Relaxed structures: F-43m SiC(110) on Pnma GdScO3(100)

3 cells of SiC(110) on 1 of GdScO3(100), with [1-1-2] along [001]; the film is strained by +5.0% and +2.3% in the plane and −0.8% along its normal. The learned potential PET-MAD placed the film on the substrate, for up to three pairs of terminations. DFT then relaxed up to 6 Å on each side of the interface, with the rest of the substrate held and the rest of the film rigid, and the same atoms of each slab alone.

The interface (36 C, 14 Gd, 42 O, 14 Sc and 36 Si atoms), relaxed in r2SCAN+rVV10:
142
Lattice="5.4513 0 0 0 7.9097 0 0 0 50.4" pbc="T T F"
O 3.458 0.139 6.801
O 3.458 3.818 6.8
O 0.577 1.98 7.247
Gd 2.818 5.934 7.481
Sc 5.276 0.117 7.653
Sc 5.275 3.841 7.652
Gd 2.663 1.981 7.795
O 4.933 5.934 7.819
O 1.576 4.501 8.743
O 1.577 7.364 8.743
O 4.427 0.512 9.397
O 4.426 3.441 9.395
O 2.001 1.978 10.07
Gd 0.15 5.933 10.07
Sc 2.69 0.018 10.422
Sc 2.69 3.937 10.422
O 3.405 5.933 10.664
Gd 5.339 1.978 10.812
O 1.065 4.496 11.575
O 1.067 7.369 11.575
O 3.767 0.512 12.166
O 3.767 3.443 12.166
Gd 2.626 5.932 12.921
O 0.68 1.977 12.98
Sc 0 0 13.279
Sc 0 3.955 13.279
Gd 2.825 1.977 13.637
O 4.771 5.932 13.579
O 1.685 4.467 14.393
O 1.685 7.398 14.393
O 4.41 0.512 15.036
O 4.41 3.443 15.036
Gd 0.1 5.932 15.792
O 2.046 1.977 15.85
Sc 2.726 0 16.15
Sc 2.726 3.955 16.15
O 3.406 5.932 16.449
Gd 5.352 1.977 16.508
O 1.041 4.467 17.263
O 1.041 7.398 17.263
O 3.767 0.512 17.906
O 3.767 3.443 17.906
O 0.68 1.977 18.72
Gd 2.626 5.932 18.662
Sc 0 0 19.02
Sc 0 3.955 19.02
O 4.771 5.932 19.319
Gd 2.825 1.977 19.378
O 1.685 4.467 20.133
O 1.685 7.398 20.133
O 4.395 3.308 20.656
O 4.447 0.367 20.811
O 2.125 1.999 21.576
Gd 0.018 6.16 21.657
Sc 2.833 3.934 21.815
Sc 2.696 0.037 21.89
O 3.215 5.944 22.107
Gd 5.402 1.865 22.161
O 0.989 7.812 22.939
O 4.208 3.31 23.312
O 1.63 3.978 23.533
O 3.786 0.487 23.665
O 5.114 5.912 24.029
Gd 2.829 5.913 24.381
Gd 2.772 2.207 24.74
Sc 0.009 4.071 24.751
Sc 5.365 7.735 24.921
O 0.238 1.96 25.384
O 1.76 7.406 25.596
O 3.591 4.292 25.702
C 4.218 6.905 26.886
Si 0.733 2.386 27.044
C 0.606 4.282 26.957
C 2.46 1.675 27.062
Si 4.303 4.989 27.098
Si 2.516 7.719 27.068
C 5.167 1.648 28.443
Si 1.54 4.976 28.439
Si 5.173 7.595 28.418
Si 3.378 2.351 28.492
C 3.34 4.303 28.524
C 1.524 6.935 28.463
C 2.458 1.67 30.026
Si 0.65 2.333 30.002
C 0.631 4.306 29.998
Si 4.271 4.978 30.03
C 4.263 6.943 29.987
Si 2.449 7.61 30.009
C 5.175 1.667 31.527
Si 3.365 2.335 31.542
C 3.356 4.303 31.546
Si 1.545 4.969 31.53
C 1.537 6.937 31.534
Si 5.179 7.61 31.523
C 2.448 1.666 33.063
Si 0.639 2.336 33.063
C 0.63 4.303 33.063
Si 4.273 4.973 33.063
C 4.265 6.94 33.063
Si 2.456 7.609 33.063
C 5.173 1.666 34.589
Si 3.365 2.336 34.589
C 3.356 4.303 34.589
Si 1.548 4.973 34.589
C 1.539 6.94 34.589
Si 5.182 7.609 34.589
C 2.448 1.666 36.114
Si 0.639 2.336 36.115
C 0.63 4.303 36.114
Si 4.273 4.973 36.115
C 4.265 6.94 36.114
Si 2.456 7.609 36.115
C 5.173 1.666 37.64
Si 3.365 2.336 37.64
C 3.356 4.303 37.64
Si 1.548 4.973 37.64
C 1.539 6.94 37.64
Si 5.182 7.609 37.64
C 2.444 1.663 39.165
Si 0.637 2.335 39.164
C 0.627 4.3 39.165
Si 4.272 4.972 39.164
C 4.261 6.936 39.165
Si 2.455 7.608 39.164
C 5.178 1.668 40.689
Si 3.368 2.337 40.669
C 3.361 4.305 40.689
Si 1.551 4.974 40.669
C 1.544 6.941 40.689
Si 5.185 7.61 40.669
C 2.418 1.642 42.247
C 0.601 4.279 42.247
C 4.235 6.915 42.247
Si 0.639 2.335 42.264
Si 4.273 4.971 42.264
Si 2.456 7.608 42.264
Si 3.545 2.472 43.466
Si 1.728 5.108 43.466
Si 5.363 7.745 43.466
C 5.104 1.606 43.66
C 3.287 4.243 43.66
C 1.47 6.879 43.66

The strained slab of F-43m SiC(110) alone (36 C and 36 Si atoms), relaxed in r2SCAN+rVV10:
72
Lattice="5.4513 0 0 0 7.9097 0 0 0 30.24" pbc="T T F"
C 2.43 1.536 6.792
C 0.613 4.172 6.792
C 4.247 6.808 6.792
Si 0.854 2.388 6.978
Si 4.488 5.024 6.978
Si 2.671 7.661 6.979
C 5.188 1.569 8.218
Si 3.408 2.261 8.192
C 3.37 4.206 8.218
Si 1.591 4.897 8.192
C 1.553 6.842 8.218
Si 5.224 7.534 8.191
C 2.502 1.603 9.777
Si 0.692 2.272 9.785
C 0.685 4.239 9.777
Si 4.327 4.908 9.785
C 4.319 6.876 9.777
Si 2.509 7.545 9.785
C 5.217 1.594 11.3
Si 3.408 2.264 11.298
C 3.4 4.23 11.3
Si 1.591 4.9 11.298
C 1.583 6.867 11.3
Si 5.225 7.537 11.298
C 2.495 1.595 12.83
Si 0.686 2.265 12.83
C 0.678 4.232 12.83
Si 4.321 4.902 12.83
C 4.312 6.869 12.83
Si 2.504 7.538 12.83
C 5.221 1.595 14.356
Si 3.412 2.265 14.356
C 3.404 4.232 14.356
Si 1.595 4.902 14.356
C 1.586 6.869 14.356
Si 5.229 7.538 14.356
C 2.495 1.595 15.881
Si 0.686 2.265 15.882
C 0.678 4.232 15.881
Si 4.321 4.902 15.882
C 4.312 6.869 15.881
Si 2.504 7.538 15.882
C 5.221 1.595 17.407
Si 3.412 2.265 17.407
C 3.404 4.232 17.407
Si 1.595 4.902 17.407
C 1.586 6.869 17.407
Si 5.229 7.538 17.407
C 2.491 1.592 18.932
Si 0.685 2.264 18.931
C 0.674 4.228 18.932
Si 4.319 4.901 18.931
C 4.308 6.865 18.932
Si 2.502 7.537 18.931
Si 3.415 2.266 20.436
Si 1.598 4.903 20.436
Si 5.232 7.539 20.436
C 5.226 1.597 20.457
C 3.408 4.233 20.457
C 1.591 6.87 20.457
C 2.465 1.571 22.014
Si 0.686 2.264 22.031
C 0.648 4.207 22.014
Si 4.321 4.9 22.031
C 4.282 6.844 22.014
Si 2.503 7.537 22.031
Si 3.593 2.401 23.233
Si 1.776 5.037 23.233
Si 5.41 7.674 23.233
C 5.151 1.535 23.427
C 3.334 4.172 23.427
C 1.517 6.808 23.427
